Relaxed surfaces of Ca3Li2O4 (R-3m)

Miller indices refer to the conventional cell with roughly a = 3.4 Å, c = 32.7 Å. A slab's termination, or an adsorbate's site, needn't be the most stable one. Unless it was free, the lattice is the bulk crystal's, which may come from another functional.

A (10-17) slab (15 Ca, 10 Li and 20 O atoms), relaxed in r2SCAN:
45
Lattice="3.3644 0 0 -1.6822 12.8945 0 0 0 26.4048" pbc="T T F"
Li 0 5.253 7.69
O 1.682 6.296 8.053
Ca 0 7.982 8.092
O 1.682 9.661 8.187
Ca 0 11.349 8.25
O 0 0.152 8.36
Ca 1.682 1.839 8.441
O 0 3.544 8.607
Li 1.682 4.617 9.052
Li 1.682 6.719 9.999
O 0 7.825 10.435
Ca 1.682 9.51 10.531
O 0 11.204 10.598
Ca 0 0.002 10.707
O 1.682 1.695 10.795
Ca 0 3.386 10.931
O 1.682 5.075 11.048
Li 0 6.17 11.479
Li 0 8.257 12.459
O 1.682 9.357 12.911
Ca 0 11.045 13
O 1.682 12.745 13.092
Ca 1.682 1.536 13.202
O 0 3.222 13.313
Ca 1.682 4.922 13.404
O 0 6.61 13.494
Li 1.682 7.71 13.946
Li 1.682 9.797 14.926
O 0 10.892 15.357
Ca 1.682 12.581 15.474
O 1.682 1.377 15.61
Ca 0 3.07 15.698
O 1.682 4.763 15.806
Ca 0 6.457 15.873
O 1.682 8.142 15.97
Li 0 9.247 16.405
Li 0 11.35 17.352
O 1.682 12.423 17.798
Ca 1.682 1.233 17.964
O 0 2.92 18.045
Ca 1.682 4.618 18.154
O 0 6.305 18.218
Ca 1.682 7.985 18.312
O 0 9.671 18.352
Li 1.682 10.714 18.714

A (0001) slab (3 Ca, 2 Li and 4 O atoms), relaxed in r2SCAN:
9
Lattice="3.3644 0 0 -1.6822 2.9137 0 0 0 24.7317" pbc="T T F"
Li 0 0 7.544
O 0 1.942 8.191
Ca 1.682 0.971 9.585
O 0 0 10.975
Ca 0 1.942 12.366
O 1.682 0.971 13.757
Ca 0 0 15.147
O 0 1.942 16.541
Li 1.682 0.971 17.187

A (2 0 -2 17) slab (27 Ca, 18 Li and 36 O atoms), relaxed in r2SCAN:
81
Lattice="3.3644 0 0 -1.6822 27.4371 0 0 0 24.6896" pbc="T T F"
Ca 0 14.344 7.584
O 1.682 16.003 7.616
Li 0 4.946 7.73
O 1.682 12.665 7.701
Ca 0 11.007 7.756
Li 0 17.051 7.767
Ca 0 7.679 7.908
O 1.682 9.332 7.858
O 1.682 6.008 8.01
Ca 1.682 1.659 8.752
O 0 3.346 8.795
Li 0 19.693 8.808
Ca 0 25.731 8.816
O 1.682 27.415 8.801
Ca 0 22.386 8.923
O 1.682 24.044 8.879
O 1.682 20.689 9.031
Li 1.682 4.454 9.152
O 0 17.968 9.73
Li 1.682 6.615 9.919
Ca 1.682 16.203 9.867
Ca 1.682 12.807 10.044
O 0 14.495 9.963
O 0 11.107 10.123
Li 1.682 19.04 10.131
Ca 1.682 9.428 10.206
O 0 7.74 10.265
Li 1.682 21.243 10.924
O 1.682 1.699 11.116
Ca 0 3.387 11.121
O 1.682 5.07 11.1
Ca 0 0.017 11.154
Ca 1.682 24.074 11.234
O 0 25.769 11.163
O 0 22.386 11.266
Li 0 6.201 11.44
O 1.682 19.682 12.097
Li 0 8.369 12.246
Ca 0 17.993 12.172
Ca 0 14.595 12.345
O 1.682 16.305 12.253
O 1.682 12.885 12.437
Li 0 20.822 12.444
Ca 0 11.197 12.518
O 1.682 9.508 12.593
Li 0 22.989 13.25
O 0 6.805 13.424
Ca 1.682 1.736 13.535
O 0 3.422 13.526
Ca 1.682 5.116 13.455
O 0 0.055 13.573
O 1.682 24.12 13.589
Ca 0 25.804 13.568
Li 1.682 7.947 13.766
O 0 21.45 14.424
Ca 1.682 19.762 14.483
Li 1.682 10.15 14.558
Ca 1.682 16.384 14.646
O 0 18.083 14.567
O 0 14.695 14.726
Ca 1.682 12.988 14.823
Li 1.682 22.576 14.77
O 0 11.222 14.959
Li 1.682 24.737 15.538
O 1.682 8.502 15.659
O 1.682 5.147 15.811
Ca 0 6.804 15.766
Ca 0 0.095 15.937
O 1.682 1.775 15.889
Ca 0 3.459 15.874
Li 0 9.498 15.881
O 0 25.845 15.895
O 1.682 23.183 16.679
O 1.682 19.859 16.831
Ca 0 21.511 16.782
Li 0 12.14 16.923
Ca 0 18.183 16.933
O 1.682 16.526 16.989
Li 0 24.245 16.959
O 1.682 13.188 17.074
Ca 0 14.846 17.105

A (1 0 -1 10) slab (15 Ca, 10 Li and 20 O atoms), relaxed in r2SCAN:
45
Lattice="3.3644 0 0 0 14.6415 0 0 0 24.9019" pbc="T T F"
O 0 3.012 7.635
Ca 1.682 1.358 7.714
Li 1.682 4.06 7.715
O 0 14.335 7.944
Ca 1.682 12.694 8.115
O 0 11.029 8.333
Ca 1.682 9.405 8.504
Li 1.682 6.727 8.581
O 0 7.729 8.736
O 1.682 5.093 9.624
Ca 0 3.358 9.871
Li 0 6.193 9.95
O 1.682 1.665 10.079
Ca 0 14.635 10.275
O 1.682 12.947 10.467
Li 0 8.44 10.584
Ca 0 11.281 10.675
O 1.682 9.599 10.847
O 0 6.973 11.864
Ca 1.682 5.3 12.051
Li 1.682 8.14 12.128
O 0 3.626 12.246
Ca 1.682 1.933 12.451
O 0 0.239 12.655
Li 1.682 10.367 12.774
Ca 1.682 13.207 12.851
O 0 11.534 13.038
O 1.682 8.907 14.055
Ca 0 7.226 14.227
Li 0 10.066 14.318
O 1.682 5.56 14.435
Ca 0 3.872 14.627
O 1.682 2.2 14.823
Ca 0 0.508 15.031
Li 0 12.314 14.952
O 1.682 13.414 15.278
O 0 10.778 16.166
Li 1.682 11.78 16.321
Ca 1.682 9.102 16.398
O 0 7.478 16.569
Ca 1.682 5.813 16.787
O 0 4.172 16.958
Ca 1.682 2.507 17.188
Li 1.682 14.447 17.187
O 0 0.854 17.267
